Relaxed structures from a DFT study of Al substituting for Si at the coincidence interface of Si-terminated CoSi2(111) with Ti(0001)

They can include metastable forms and reference structures, such as a clean host or a free molecule. Learned potentials proposed many of the starting structures, and made any amorphous part.

A slab (AlCo35Si69Ti48, net moment 16.5 μB), relaxed in r2SCAN with the first 33 atoms held:
153
Lattice="9.3964 3.255 0 -7.5171 6.51 0 0 0 35.7" pbc="T T F"
Ti -2.58 3.977 13.349
Ti -0.26 5.552 13.349
Ti -2.784 6.773 13.349
Ti 3.94 2.814 13.506
Ti 2.346 4.963 13.506
Ti 5.004 5.27 13.506
Ti 0.183 2.941 13.698
Ti -5.062 4.899 13.698
Ti -0.744 8.462 13.698
Ti 1.878 1.007 14.305
Ti 7.6 4.387 14.305
Ti 1.812 7.653 14.305
Si -1.721 3.299 15.64
Si 1.962 3.299 15.58
Si 5.573 3.314 15.58
Si -3.801 6.369 15.64
Si 3.755 6.434 15.58
Si -0.102 6.635 15.64
Si 0.005 0.009 15.672
Co 3.778 2.088 16.165
Co -1.875 5.434 16.181
Co 1.797 5.467 16.165
Co 5.714 5.493 16.165
Co 0.105 2.149 16.272
Co -5.709 5.362 16.272
Co -0.02 8.791 16.272
Si 3.763 4.349 17.016
Si 1.924 1.046 17.115
Si -3.763 4.343 17.086
Si 0.015 4.344 17.086
Si 7.544 4.408 17.115
Si -1.876 7.615 17.086
Si 1.822 7.593 17.115
Ti 4.748 1.656 6.498
Ti 3.766 4.335 6.507
Ti 0.952 4.821 6.499
Ti -1.876 5.42 6.534
Ti 5.589 6.527 6.501
Ti 1.882 2.095 6.63
Ti -0.952 2.65 6.593
Ti 6.646 3.827 6.628
Ti -4.738 6.008 6.591
Ti 2.765 7.085 6.624
Ti 0.064 7.604 6.585
Ti -7.513 6.508 6.834
Ti -2.206 3.773 8.728
Ti 2.533 5.446 8.749
Ti -0.282 5.959 8.723
Ti -3.139 6.533 8.726
Ti 3.418 2.715 8.752
Ti 0.631 3.256 8.765
Ti -5.004 4.335 8.763
Ti 5.341 4.847 8.753
Ti -1.251 8.672 8.758
Ti 1.552 0.575 9.031
Ti 8.125 4.303 9.032
Ti 1.608 8.127 9.02
Ti 4.795 1.741 11.081
Ti 3.763 4.345 11.1
Ti 0.992 4.755 11.082
Ti -1.874 5.43 11.13
Ti 5.503 6.539 11.082
Ti -0.971 2.739 11.267
Ti -4.655 5.992 11.267
Ti 0.003 7.559 11.266
Ti 1.921 2.108 11.479
Ti 6.62 3.869 11.481
Ti 2.746 7.06 11.479
Ti 0.005 0.008 12.128
Si 3.77 2.167 18.545
Si -1.874 5.433 18.546
Si 1.871 5.435 18.545
Si 5.649 5.446 18.545
Si 0.029 2.181 18.59
Si -5.643 5.413 18.59
Si -0.009 8.709 18.59
Co 3.762 4.348 19.28
Co -1.877 7.599 19.349
Co 1.906 1.087 19.363
Co -3.749 4.348 19.35
Co 0.003 4.353 19.35
Co 7.516 4.371 19.363
Co 1.867 7.589 19.363
Si 0.004 0.009 20.118
Si -1.873 3.276 20.131
Si 1.891 3.267 20.115
Si 5.635 3.267 20.11
Si -3.743 6.51 20.131
Si -0.006 6.512 20.129
Si 3.763 6.51 20.112
Si 3.763 4.349 21.62
Si 1.886 1.093 21.663
Si -3.754 4.347 21.657
Si 0.006 4.352 21.658
Si 7.517 4.354 21.661
Si -1.877 7.601 21.655
Si 1.882 7.607 21.661
Co 0 0.014 22.415
Co -1.873 3.264 22.427
Co 1.89 3.265 22.416
Co 5.634 3.261 22.408
Co -3.755 6.513 22.426
Co 0.008 6.521 22.426
Co 3.761 6.513 22.409
Si 0.006 2.182 23.178
Si 3.761 2.171 23.176
Si -5.638 5.429 23.172
Si -1.874 5.432 23.178
Si 1.888 5.431 23.177
Si 5.638 5.43 23.169
Si -0.001 8.691 23.173
Si -0.021 0.023 24.715
Si 5.634 3.236 24.713
Si -1.885 3.268 24.736
Si 1.88 3.262 24.725
Si -3.76 6.508 24.735
Si 0.022 6.528 24.723
Si 3.765 6.517 24.725
Co 0 2.183 25.483
Co 3.755 2.171 25.481
Co 1.884 5.429 25.482
Co 5.638 5.373 25.465
Co -5.69 5.456 25.467
Co -1.83 5.461 25.474
Co -0.001 8.687 25.48
Si 1.877 1.091 26.267
Al -3.76 4.343 26.298
Si 0.006 4.345 26.272
Si 3.759 4.338 26.265
Si 7.522 4.344 26.269
Si -1.88 7.604 26.271
Si 1.877 7.596 26.27
Si 0 2.177 27.786
Si 3.754 2.176 27.785
Si -5.643 5.428 27.793
Si -1.882 5.432 27.797
Si 1.877 5.428 27.786
Si 5.638 5.43 27.792
Si -0.002 8.686 27.784
Co 1.879 1.09 28.556
Co 0 4.341 28.56
Co 3.754 4.344 28.553
Co 7.523 4.343 28.558
Co -1.884 7.607 28.56
Co 1.871 7.593 28.558
Co -3.761 4.343 28.675
Si 0.001 0.001 29.207
Si -1.873 3.253 29.227
Si 1.878 3.257 29.212
Si 5.637 3.264 29.205
Si -3.76 6.524 29.226
Si -0.008 6.513 29.207
Si 3.746 6.509 29.224

A slab (AlCo35Si69Ti48, net moment 16.5 μB), relaxed in r2SCAN with the first 33 atoms held:
153
Lattice="9.3964 3.255 0 -7.5171 6.51 0 0 0 35.7" pbc="T T F"
Ti -2.58 3.977 13.349
Ti -0.26 5.552 13.349
Ti -2.784 6.773 13.349
Ti 3.94 2.814 13.506
Ti 2.346 4.963 13.506
Ti 5.004 5.27 13.506
Ti 0.183 2.941 13.698
Ti -5.062 4.899 13.698
Ti -0.744 8.462 13.698
Ti 1.878 1.007 14.305
Ti 7.6 4.387 14.305
Ti 1.812 7.653 14.305
Si -1.721 3.299 15.64
Si 1.962 3.299 15.58
Si 5.573 3.314 15.58
Si -3.801 6.369 15.64
Si 3.755 6.434 15.58
Si -0.102 6.635 15.64
Si 0.005 0.009 15.672
Co 3.778 2.088 16.165
Co -1.875 5.434 16.181
Co 1.797 5.467 16.165
Co 5.714 5.493 16.165
Co 0.105 2.149 16.272
Co -5.709 5.362 16.272
Co -0.02 8.791 16.272
Si 3.763 4.349 17.016
Si 1.924 1.046 17.115
Si -3.763 4.343 17.086
Si 0.015 4.344 17.086
Si 7.544 4.408 17.115
Si -1.876 7.615 17.086
Si 1.822 7.593 17.115
Ti 4.734 1.651 6.498
Ti 3.752 4.329 6.507
Ti 0.939 4.816 6.5
Ti -1.891 5.416 6.532
Ti 5.575 6.523 6.503
Ti 1.867 2.09 6.633
Ti -0.966 2.647 6.593
Ti 6.632 3.822 6.625
Ti -4.753 6.003 6.593
Ti 2.752 7.08 6.623
Ti 0.051 7.6 6.582
Ti 1.87 9.758 6.835
Ti -2.218 3.771 8.729
Ti 2.52 5.441 8.749
Ti -0.295 5.956 8.722
Ti -3.152 6.528 8.726
Ti 3.405 2.71 8.754
Ti 0.618 3.253 8.766
Ti 5.329 4.843 8.752
Ti 4.378 7.586 8.764
Ti -1.264 8.669 8.756
Ti 1.538 0.571 9.035
Ti 8.112 4.301 9.028
Ti 1.595 8.123 9.018
Ti 4.791 1.738 11.081
Ti 3.759 4.343 11.101
Ti 0.986 4.754 11.082
Ti -1.879 5.429 11.13
Ti 5.498 6.538 11.082
Ti -0.976 2.737 11.268
Ti -4.659 5.99 11.266
Ti -0.003 7.555 11.265
Ti 1.918 2.108 11.48
Ti 6.615 3.866 11.48
Ti 2.742 7.06 11.479
Ti 0.002 0.007 12.13
Si 3.77 2.168 18.545
Si -1.874 5.434 18.545
Si 1.871 5.435 18.544
Si 5.65 5.446 18.545
Si 0.028 2.182 18.59
Si -5.643 5.413 18.59
Si -0.009 8.709 18.59
Co -3.749 4.348 19.35
Co 3.763 4.349 19.281
Co 1.906 1.087 19.364
Co 0.002 4.354 19.35
Co 7.517 4.372 19.363
Co -1.877 7.6 19.351
Co 1.867 7.588 19.364
Si 0.004 0.008 20.12
Si -1.874 3.276 20.134
Si 1.89 3.267 20.113
Si 5.636 3.268 20.113
Si -3.743 6.51 20.131
Si -0.007 6.512 20.131
Si 3.763 6.511 20.112
Si 3.764 4.35 21.619
Si 1.886 1.093 21.662
Si -3.752 4.347 21.655
Si 0.006 4.352 21.655
Si 7.521 4.354 21.661
Si -1.878 7.604 21.657
Si 1.88 7.604 21.662
Co 0.004 0.009 22.418
Co -1.871 3.265 22.431
Co 1.89 3.266 22.411
Co 5.637 3.267 22.411
Co -3.756 6.515 22.429
Co 0.001 6.521 22.429
Co 3.762 6.513 22.411
Si 0.01 2.178 23.173
Si 3.763 2.178 23.172
Si -5.637 5.428 23.173
Si -1.877 5.433 23.179
Si 1.883 5.431 23.17
Si 5.64 5.433 23.171
Si -0.001 8.692 23.172
Si 0.001 0.005 24.721
Si -1.877 3.262 24.733
Si 1.883 3.263 24.72
Si 5.64 3.26 24.72
Si -3.757 6.515 24.73
Si 0.002 6.515 24.729
Si 3.761 6.516 24.718
Co 0.005 2.174 25.474
Co 3.761 2.176 25.477
Co -5.638 5.428 25.476
Co -1.877 5.432 25.481
Co 1.883 5.431 25.474
Co 5.637 5.43 25.473
Co 0.002 8.684 25.477
Si 1.881 1.089 26.261
Si -3.752 4.34 26.258
Si 0 4.34 26.258
Si 3.762 4.344 26.259
Si 7.52 4.35 26.255
Si -1.878 7.599 26.264
Si 1.881 7.598 26.261
Si 0.002 2.173 27.792
Si 3.759 2.174 27.78
Si -5.653 5.431 27.773
Si -1.878 5.432 27.796
Si 1.889 5.442 27.772
Si 5.635 5.43 27.791
Si 0.005 8.671 27.774
Co 1.894 1.074 28.547
Co 3.74 4.338 28.545
Co 7.518 4.303 28.528
Co -3.793 4.363 28.532
Co 0.038 4.363 28.532
Co -1.875 7.617 28.549
Co 1.879 7.598 28.555
Si 0.005 0.011 29.209
Si 1.871 3.241 29.203
Si 5.631 3.274 29.201
Si -3.74 6.512 29.205
Si -0.009 6.511 29.209
Si 3.765 6.505 29.207
Al -1.877 3.256 29.356

A slab (AlCo35Si69Ti48, net moment 16.5 μB), relaxed in r2SCAN with the first 33 atoms held:
153
Lattice="9.3964 3.255 0 -7.5171 6.51 0 0 0 35.7" pbc="T T F"
Ti -2.58 3.977 13.349
Ti -0.26 5.552 13.349
Ti -2.784 6.773 13.349
Ti 3.94 2.814 13.506
Ti 2.346 4.963 13.506
Ti 5.004 5.27 13.506
Ti 0.183 2.941 13.698
Ti -5.062 4.899 13.698
Ti -0.744 8.462 13.698
Ti 1.878 1.007 14.305
Ti 7.6 4.387 14.305
Ti 1.812 7.653 14.305
Si -1.721 3.299 15.64
Si 1.962 3.299 15.58
Si 5.573 3.314 15.58
Si -3.801 6.369 15.64
Si 3.755 6.434 15.58
Si -0.102 6.635 15.64
Si 0.005 0.009 15.672
Co 3.778 2.088 16.165
Co -1.875 5.434 16.181
Co 1.797 5.467 16.165
Co 5.714 5.493 16.165
Co 0.105 2.149 16.272
Co -5.709 5.362 16.272
Co -0.02 8.791 16.272
Si 3.763 4.349 17.016
Si 1.924 1.046 17.115
Si -3.763 4.343 17.086
Si 0.015 4.344 17.086
Si 7.544 4.408 17.115
Si -1.876 7.615 17.086
Si 1.822 7.593 17.115
Ti 4.75 1.658 6.498
Ti 3.767 4.336 6.507
Ti 0.954 4.823 6.5
Ti -1.876 5.422 6.533
Ti 5.591 6.53 6.501
Ti 1.883 2.097 6.63
Ti -0.951 2.653 6.593
Ti 6.648 3.829 6.628
Ti -4.737 6.01 6.59
Ti 2.766 7.086 6.622
Ti 0.065 7.606 6.585
Ti -7.511 6.51 6.835
Ti -2.205 3.775 8.728
Ti 2.533 5.447 8.749
Ti -0.282 5.961 8.724
Ti -3.139 6.534 8.725
Ti 3.419 2.716 8.752
Ti 0.632 3.258 8.766
Ti -5.004 4.337 8.761
Ti 5.342 4.848 8.752
Ti -1.251 8.674 8.759
Ti 1.553 0.577 9.031
Ti 8.126 4.305 9.032
Ti 1.609 8.129 9.019
Ti 4.797 1.742 11.082
Ti 3.764 4.346 11.1
Ti 0.993 4.758 11.082
Ti -1.874 5.432 11.13
Ti 5.503 6.54 11.082
Ti -0.969 2.742 11.266
Ti -4.654 5.992 11.266
Ti 0.005 7.56 11.266
Ti 1.923 2.111 11.479
Ti 6.622 3.871 11.482
Ti 2.748 7.062 11.479
Ti 0.006 0.009 12.129
Si 3.77 2.168 18.544
Si -1.875 5.434 18.546
Si 1.871 5.435 18.545
Si 5.65 5.445 18.545
Si 0.029 2.182 18.59
Si -5.644 5.413 18.59
Si -0.009 8.709 18.59
Co -3.749 4.348 19.35
Co 3.763 4.349 19.28
Co 1.906 1.087 19.363
Co 0.002 4.354 19.35
Co 7.518 4.371 19.363
Co -1.878 7.6 19.35
Co 1.867 7.588 19.365
Si 0.005 0.007 20.12
Si -1.874 3.276 20.13
Si 1.89 3.267 20.112
Si 5.636 3.268 20.111
Si -3.743 6.509 20.131
Si -0.007 6.513 20.132
Si 3.763 6.51 20.113
Si 3.762 4.351 21.618
Si 1.884 1.092 21.66
Si -3.755 4.346 21.657
Si 0.005 4.354 21.657
Si 7.523 4.354 21.662
Si -1.878 7.605 21.655
Si 1.879 7.604 21.665
Co 0.004 0.009 22.419
Co -1.871 3.265 22.426
Co 1.888 3.266 22.409
Co 5.638 3.269 22.408
Co -3.756 6.513 22.426
Co 0 6.522 22.43
Co 3.761 6.512 22.412
Si 3.763 2.178 23.149
Si 0.008 2.179 23.176
Si -5.637 5.426 23.177
Si -1.877 5.432 23.182
Si 1.881 5.431 23.174
Si 5.641 5.433 23.173
Si -0.001 8.694 23.177
Si 0.006 0.007 24.724
Si -1.877 3.262 24.727
Si 1.877 3.265 24.72
Si 5.643 3.264 24.72
Si -3.758 6.509 24.731
Si -0.004 6.52 24.732
Si 3.758 6.51 24.722
Co 3.76 2.176 25.425
Co 0 2.177 25.479
Co -5.638 5.421 25.481
Co -1.878 5.427 25.485
Co 1.874 5.433 25.479
Co 5.641 5.433 25.477
Co 0.005 8.69 25.481
Si 1.878 1.086 26.27
Si -3.756 4.342 26.268
Si 0.002 4.342 26.268
Si 3.761 4.347 26.267
Si 7.519 4.346 26.265
Si -1.874 7.597 26.273
Si 1.88 7.598 26.268
Si -0.002 2.174 27.78
Al 3.758 2.174 27.805
Si -5.639 5.429 27.782
Si -1.879 5.428 27.784
Si 1.878 5.43 27.781
Si 5.638 5.433 27.779
Si -0.001 8.688 27.782
Co 1.832 1.062 28.583
Co -3.757 4.343 28.558
Co -0.001 4.34 28.558
Co 7.515 4.348 28.555
Co 3.761 4.397 28.579
Co -1.833 7.57 28.586
Co 1.877 7.598 28.559
Si -1.879 3.259 29.205
Si 1.871 3.266 29.209
Si 5.651 3.263 29.209
Si -3.76 6.499 29.212
Si 0.027 6.495 29.224
Si 3.757 6.543 29.221
Si 1.853 9.752 29.223
